Relaxed surfaces of MnAl7Nb8O31F (Pm)

Miller indices refer to the conventional cell with roughly a = 12.2 Å, b = 7.6 Å, c = 6.5 Å, beta = 107.5°. A slab's termination, or an adsorbate's site, needn't be the most stable one. Unless it was free, the lattice is the bulk crystal's, which may come from another functional.

A (001) slab (14 Al, 2 F, 2 Mn, 16 Nb and 62 O atoms, net moment 9.6 μB), relaxed in r2SCAN with the first 40 atoms held:
96
Lattice="7.5583 0 0 0 12.2427 0 0 0 25.6408" pbc="T T F"
Nb 1.899 4.324 11.33
Nb 5.66 4.324 11.33
Nb 3.779 10.431 11.362
O 3.779 3.778 11.512
Nb 0 10.587 11.521
O 0 3.836 11.569
O 1.86 9.882 11.601
O 5.698 9.882 11.601
Al 3.779 1.835 11.713
Al 0 1.918 11.743
Al 1.985 7.928 11.685
Al 5.574 7.928 11.685
F 0 8.193 11.73
O 1.89 2.22 11.944
O 5.669 2.22 11.944
O 1.906 6.099 11.917
O 5.652 6.099 11.917
O 3.779 8.329 11.868
O 0 0.114 12.029
O 3.779 12.212 11.953
O 1.964 8.005 13.612
O 5.595 8.005 13.612
O 0 2.019 13.725
O 3.779 1.951 13.679
O 1.944 4.166 13.653
O 5.614 4.166 13.653
O 3.779 10.271 13.683
O 0 10.459 13.69
Al 1.917 2.342 13.916
Al 5.642 2.342 13.916
Al 3.779 8.405 13.931
O 1.91 0.398 14.101
O 5.648 0.398 14.101
O 0 6.33 14.072
O 3.779 6.437 14.095
Mn 0 8.507 14.13
Nb 1.889 5.934 14.276
Nb 5.669 5.934 14.276
Nb 3.779 12.064 14.293
Nb 0 12.196 14.348
O 3.779 0.141 7.441
O 0 0.241 7.369
O 1.753 6.121 7.408
O 5.806 6.121 7.408
O 0 3.906 7.521
O 3.779 3.95 7.545
O 2.154 9.881 7.506
O 5.404 9.881 7.506
O 1.907 2.406 7.715
O 5.651 2.406 7.715
Al 1.873 4.362 7.749
Al 5.685 4.362 7.749
O 0 8.436 7.654
Mn 0 10.501 7.683
O 3.779 7.906 7.775
Al 3.779 10.602 7.781
Nb 0 1.899 8.103
Nb 3.779 1.886 8.088
Nb 1.893 7.865 8.061
Nb 5.665 7.865 8.061
O 1.879 4.455 9.57
O 5.68 4.455 9.57
O 3.779 10.628 9.608
O 0 10.743 9.77
O 0 1.746 9.914
O 3.779 1.707 9.884
O 1.859 7.802 9.882
O 5.7 7.802 9.882
O 1.894 2.483 15.812
O 5.664 2.483 15.812
O 3.779 8.527 15.86
O 1.853 5.867 16.092
O 5.705 5.867 16.092
O 0 8.722 16.133
O 3.779 11.938 16.087
O 0 11.982 16.143
Nb 1.896 2.354 17.592
Nb 5.662 2.354 17.592
Nb 3.779 8.448 17.643
Al 2.036 5.879 17.835
Al 5.522 5.879 17.835
Nb 0 8.595 17.869
Al 0 12.13 17.91
Al 3.779 12.062 17.866
O 0 1.844 18.005
O 3.779 1.839 17.961
O 1.903 0.289 18.147
O 5.656 0.289 18.147
O 3.779 6.325 18.127
O 1.856 7.843 18.134
O 5.702 7.843 18.134
O 1.911 4.117 18.246
O 5.647 4.117 18.246
F 0 6.196 18.197
O 3.779 10.219 18.238
O 0 10.342 18.432

A (120) slab (21 Al, 3 F, 3 Mn, 24 Nb and 93 O atoms, net moment 15 μB), relaxed in r2SCAN with the first 48 atoms held:
144
Lattice="6.5224 0 0 0.8237 24.5498 0 0 0 24.6115" pbc="T T F"
O 5.93 5.179 11.019
O 1.226 11.234 11.024
O 3.09 17.558 10.986
O 4.899 23.522 11.064
F 6.82 16.536 11.316
O 3.238 4.098 11.369
O 5.143 10.203 11.379
O 2.294 22.478 11.38
Al 5.183 3.44 11.582
Al 0.465 9.521 11.572
Mn 2.493 15.566 11.63
Al 4.138 21.813 11.623
O 0.382 2.76 11.802
O 2.18 8.864 11.806
O 5.853 21.143 11.818
Nb 2.124 2.335 11.94
Nb 3.926 8.466 11.932
O 4.171 14.69 11.914
Nb 1.077 20.746 11.949
Nb 5.902 14.423 12
O 4.387 1.817 12.107
O 6.19 7.931 12.057
O 1.487 13.92 12.163
O 3.34 20.24 12.161
O 2.153 0.549 12.517
O 3.953 6.684 12.501
O 1.104 18.97 12.532
O 5.856 12.671 12.567
Nb 4.431 0.016 12.69
Nb 6.253 6.166 12.686
Nb 1.594 12.156 12.734
Nb 3.404 18.441 12.686
O 1.476 5.725 12.826
O 5.149 18.001 12.83
O 7.002 24.168 12.819
Al 3.183 5.067 12.942
O 3.347 11.786 12.853
Al 2.189 23.475 13.043
Al 5.043 11.116 13.07
Al 6.856 17.401 13.123
O 4.999 4.454 13.162
O 0.38 10.459 13.283
O 2.149 16.774 13.303
O 4.03 22.808 13.259
O 2.517 3.356 13.626
O 4.301 9.425 13.617
O 6.19 15.613 13.571
O 1.414 21.768 13.595
O 0.866 1.323 7.531
O 6.077 3.999 7.464
O 1.245 10.039 7.522
O 3.075 16.133 7.465
O 4.88 22.228 7.531
O 7.011 15.033 7.732
O 5.226 8.98 7.816
O 2.356 21.199 7.845
F 3.245 2.984 7.859
Mn 5.577 2.167 7.989
O 2.337 7.731 7.954
O 5.971 19.951 7.991
Al 0.571 8.448 8.131
O 4.149 13.835 8.054
Al 2.383 14.559 8.103
O 4.323 0.514 8.167
O 3.387 19.014 8.24
Al 4.205 20.651 8.157
O 6.282 6.816 8.279
O 1.581 12.912 8.317
Nb 2.379 1.089 8.435
Nb 4.098 7.459 8.354
Nb 5.911 13.548 8.424
Nb 1.209 19.683 8.368
O 4.109 5.6 8.833
O 1.194 17.819 8.788
O 5.92 11.701 8.909
Nb 3.408 17.193 8.941
Nb 6.324 4.98 8.962
Nb 1.61 11.075 8.991
Nb 5.248 23.258 8.993
O 3.035 23.868 9.013
O 3.383 10.717 9.223
O 5.188 16.816 9.164
O 7.026 22.934 9.226
O 1.577 4.626 9.255
Al 6.892 16.233 9.251
Al 5.084 10.121 9.445
Al 3.285 4.083 9.47
Al 2.198 22.307 9.484
O 2.11 15.544 9.62
O 5.016 3.285 9.721
O 0.367 9.332 9.718
O 4.049 21.55 9.753
O 2.366 2.079 10.004
O 4.231 8.271 10.007
O 6.163 14.468 10.034
O 1.391 20.501 10.025
O 4.127 0.149 14.618
O 6.034 6.465 14.622
O 1.249 12.498 14.63
O 3.149 18.692 14.624
F 3.19 5.705 14.76
O 5.154 11.406 14.916
O 6.911 17.58 14.937
O 2.272 23.663 14.916
Al 0.403 10.619 15.24
Al 2.245 16.76 15.216
Al 4.088 22.821 15.177
Mn 5.231 4.331 15.296
O 0.391 3.4 15.4
O 2.114 10.091 15.423
O 3.96 16.188 15.37
O 5.796 22.238 15.388
Nb 5.729 15.819 15.643
Nb 1.044 21.883 15.647
Nb 2.141 3.231 15.665
Nb 3.884 9.717 15.67
O 3.231 21.287 15.736
O 4.222 2.664 15.825
O 1.401 15.211 15.766
O 6.086 9.099 15.852
Nb 4.297 0.85 16.331
Nb 6.078 7.225 16.285
O 3.832 7.916 16.303
Nb 1.409 13.342 16.256
O 5.725 13.995 16.297
Nb 3.253 19.445 16.279
O 1.054 20.079 16.361
Al 3.049 6.268 16.507
Al 4.932 12.341 16.487
Al 6.75 18.44 16.527
O 2.122 1.52 16.57
O 3.171 13.079 16.639
Al 2.102 24.449 16.557
O 6.057 0.626 16.747
O 5.007 19.18 16.723
O 1.306 6.899 16.766
O 6.788 11.852 16.84
O 2.105 17.909 16.792
O 3.969 23.875 16.806
O 2.501 4.566 16.86
O 4.873 5.841 16.912
O 4.237 10.78 17.128
O 6.07 16.844 17.127
O 1.411 22.879 17.141

A (010) slab (14 Al, 2 F, 2 Mn, 16 Nb and 62 O atoms, net moment 10 μB), relaxed in r2SCAN with the first 48 atoms held:
96
Lattice="6.5224 0 0 -2.8493 11.6787 0 0 0 28.036" pbc="T T F"
O 4.999 2.871 11.124
Al 3.183 3.522 11.103
O -0.333 6.52 11.143
O 2.517 1.683 11.227
O 1.476 4.184 11.196
Nb -0.269 4.646 11.198
O 3.953 5.197 11.182
Nb 3.926 7.067 11.189
O 2.18 7.484 11.192
Al 0.465 8.181 11.171
O -1.379 8.889 11.198
O 1.226 9.98 11.178
O 4.337 0.506 13.088
Nb 2.229 1.035 13.088
O 0.498 1.316 13.088
Mn 5.342 2.236 13.088
F 3.147 3.256 13.088
O -0.583 4.33 13.088
O 4.301 7.46 13.088
O 0.38 8.547 13.088
Al -1.48 9.238 13.088
O 3.347 9.942 13.088
Nb 1.594 10.33 13.088
O -0.666 10.873 13.088
O 2.517 1.683 14.948
O 1.476 4.184 14.979
Nb -0.269 4.646 14.977
O 3.953 5.197 14.994
O -0.333 6.52 15.032
Nb 3.926 7.067 14.986
O 2.18 7.484 14.983
Al 0.465 8.181 15.004
O -1.379 8.889 14.978
O 1.226 9.98 14.998
O 4.999 2.871 15.051
Al 3.183 3.522 15.072
O 4.387 0.687 16.867
Nb 2.124 1.232 16.867
O 0.382 1.678 16.867
Al 5.183 2.393 16.867
O 3.238 3.085 16.867
O -0.592 4.221 16.867
O 4.263 7.532 16.867
O 0.357 8.625 16.867
Al -1.484 9.326 16.867
O 3.329 10.055 16.867
Nb 1.581 10.472 16.867
O -0.696 11.033 16.867
O 1.421 4.183 7.124
O 4.015 5.186 7.1
O -0.364 6.526 7.074
O 2.232 7.505 7.174
Nb -0.342 4.584 7.434
Nb 4.002 7.133 7.444
O -1.387 8.726 7.44
O 2.487 1.814 7.467
O 5.033 2.979 7.485
Al 3.148 3.532 7.54
O 1.156 9.863 7.468
Al 0.484 8.164 7.553
O 4.362 0.665 9.239
Nb 2.121 1.269 9.19
O -0.452 4.564 9.232
Nb 1.54 10.423 9.184
O 0.362 1.793 9.312
Al 5.142 2.269 9.304
O 3.289 3.182 9.319
O 4.167 7.238 9.259
O 0.299 8.52 9.342
Al -1.484 9.417 9.326
O 3.304 9.915 9.277
O -0.706 11.032 9.26
O 4.972 2.756 18.699
Al 3.2 3.539 18.684
Al 0.433 8.049 18.676
O -1.329 8.973 18.687
O 2.39 1.542 18.817
O 1.483 4.074 18.803
O 3.928 5.171 18.824
O -0.376 6.491 18.761
Nb 3.929 7.05 18.837
O 2.169 7.619 18.757
O 1.335 10.358 18.819
Nb -0.28 4.571 18.895
Al -1.58 9.261 20.446
Nb 2.274 1.093 20.634
O -0.59 4.168 20.639
O 4.307 7.592 20.567
O 0.34 8.738 20.633
Nb 1.462 10.287 20.632
Mn 5.429 2.267 20.749
F 3.232 2.981 20.661
O -0.816 10.914 20.697
O 3.228 9.939 20.898
O 4.164 0.522 21.215
O 0.748 1.616 21.374

A (20-1) slab (21 Al, 3 F, 3 Mn, 24 Nb and 93 O atoms, net moment 15 μB), relaxed in r2SCAN with the first 78 atoms held:
144
Lattice="7.5583 0 0 0 14.974 0 0 0 30.9425" pbc="T T F"
O 1.906 2.503 11.611
O 5.652 2.503 11.611
O 3.779 10.015 11.637
O 3.779 7.095 11.71
O 1.896 14.583 11.659
O 5.663 14.583 11.659
O 3.779 4.502 12.542
O 1.91 12.039 12.477
O 5.648 12.039 12.477
O 0 4.423 12.618
Nb 0 8.752 12.748
Nb 1.899 1.028 12.76
Nb 5.66 1.028 12.76
Nb 3.779 8.533 12.79
Nb 0 11.997 12.984
Nb 1.889 4.372 13.06
Nb 5.669 4.372 13.06
Nb 3.779 11.878 13.063
O 3.779 0.876 13.314
O 0 0.955 13.298
O 1.86 8.427 13.379
O 5.698 8.427 13.379
O 1.892 5.825 14.132
O 5.667 5.825 14.132
O 0 10.484 14.061
O 0 13.397 14.108
O 1.944 2.871 14.183
O 5.614 2.871 14.183
O 3.779 10.374 14.213
O 3.779 13.298 14.165
O 1.89 0.368 14.85
O 5.669 0.368 14.85
O 3.779 7.785 14.818
F 0 7.595 14.854
Al 0 0.033 14.989
Al 1.985 7.409 15.049
Al 5.574 7.409 15.049
Al 3.779 14.936 15.041
Al 1.917 2.075 15.845
Al 5.642 2.075 15.845
Al 3.779 9.542 15.902
Mn 0 9.763 15.928
O 0 1.736 16.008
O 3.779 1.661 16.038
O 1.964 9.054 16.057
O 5.595 9.054 16.057
O 0 14.241 16.647
O 1.896 3.692 16.746
O 5.663 3.692 16.746
O 1.906 6.585 16.698
O 5.652 6.585 16.698
O 0 11.532 16.66
O 3.779 14.097 16.724
O 3.779 11.177 16.797
O 1.91 1.147 17.564
O 5.648 1.147 17.564
O 3.779 8.584 17.629
O 0 8.505 17.705
Nb 1.899 5.11 17.847
Nb 5.66 5.11 17.847
Nb 0 12.834 17.835
Nb 3.779 12.615 17.877
Nb 3.779 0.986 18.15
Nb 0 1.105 18.071
Nb 1.889 8.454 18.147
Nb 5.669 8.454 18.147
O 0 5.038 18.385
O 3.779 4.958 18.401
O 1.86 12.509 18.466
O 5.698 12.509 18.466
O 0 14.566 19.148
O 0 2.505 19.195
O 1.892 9.907 19.219
O 5.667 9.907 19.219
O 3.779 2.406 19.252
O 1.944 6.953 19.27
O 5.614 6.953 19.27
O 3.779 14.456 19.3
O 1.948 7.978 7.192
O 5.61 7.978 7.192
O 0 0.369 7.297
O 3.779 0.381 7.281
Nb 0 8.078 7.788
Nb 1.893 0.439 7.977
Nb 5.666 0.439 7.977
Nb 3.779 7.959 7.977
O 0 6.685 8.84
O 0 9.579 8.771
O 1.893 1.998 8.869
O 5.665 1.998 8.869
O 3.779 9.479 8.917
O 3.779 6.581 9.128
O 1.913 14.09 9.14
O 5.645 14.09 9.14
F 0 3.623 9.736
O 3.779 3.805 9.751
O 1.897 11.376 9.777
O 5.661 11.376 9.777
Al 0 10.984 9.949
Al 3.779 10.925 10.036
Al 2.053 3.363 10.063
Al 5.505 3.363 10.063
Mn 0 5.708 10.635
Al 3.779 5.489 10.709
Al 1.912 12.971 10.711
Al 5.647 12.971 10.711
O 1.952 5.021 10.89
O 5.606 5.021 10.89
O 3.779 12.623 10.915
O 0 12.675 10.875
O 0 10.144 11.535
O 0 7.409 11.604
O 3.779 11.785 19.844
O 1.888 4.407 19.961
O 5.671 4.407 19.961
F 0 11.684 20.011
Al 0 4.097 20.177
Al 3.779 4.058 20.181
Al 2.01 11.504 20.187
Al 5.549 11.504 20.187
Al 1.901 6.101 20.862
Al 5.657 6.101 20.862
Al 3.779 13.644 20.948
O 0 5.728 21.055
O 3.779 5.682 21.084
O 2.043 13.064 21.147
O 5.515 13.064 21.147
Mn 0 13.727 21.106
O 3.779 3.022 21.738
O 1.906 10.402 21.724
O 5.652 10.402 21.724
O 0 3.115 21.781
O 1.899 7.535 22.015
O 5.659 7.535 22.015
O 3.779 0.153 22.07
O 0 0.345 22.265
Nb 3.779 1.73 22.949
Nb 1.893 9.082 22.904
Nb 5.665 9.082 22.904
Nb 0 1.897 23.072
O 0 9.155 23.583
O 3.779 9.151 23.598
O 1.94 1.91 23.695
O 5.618 1.91 23.695
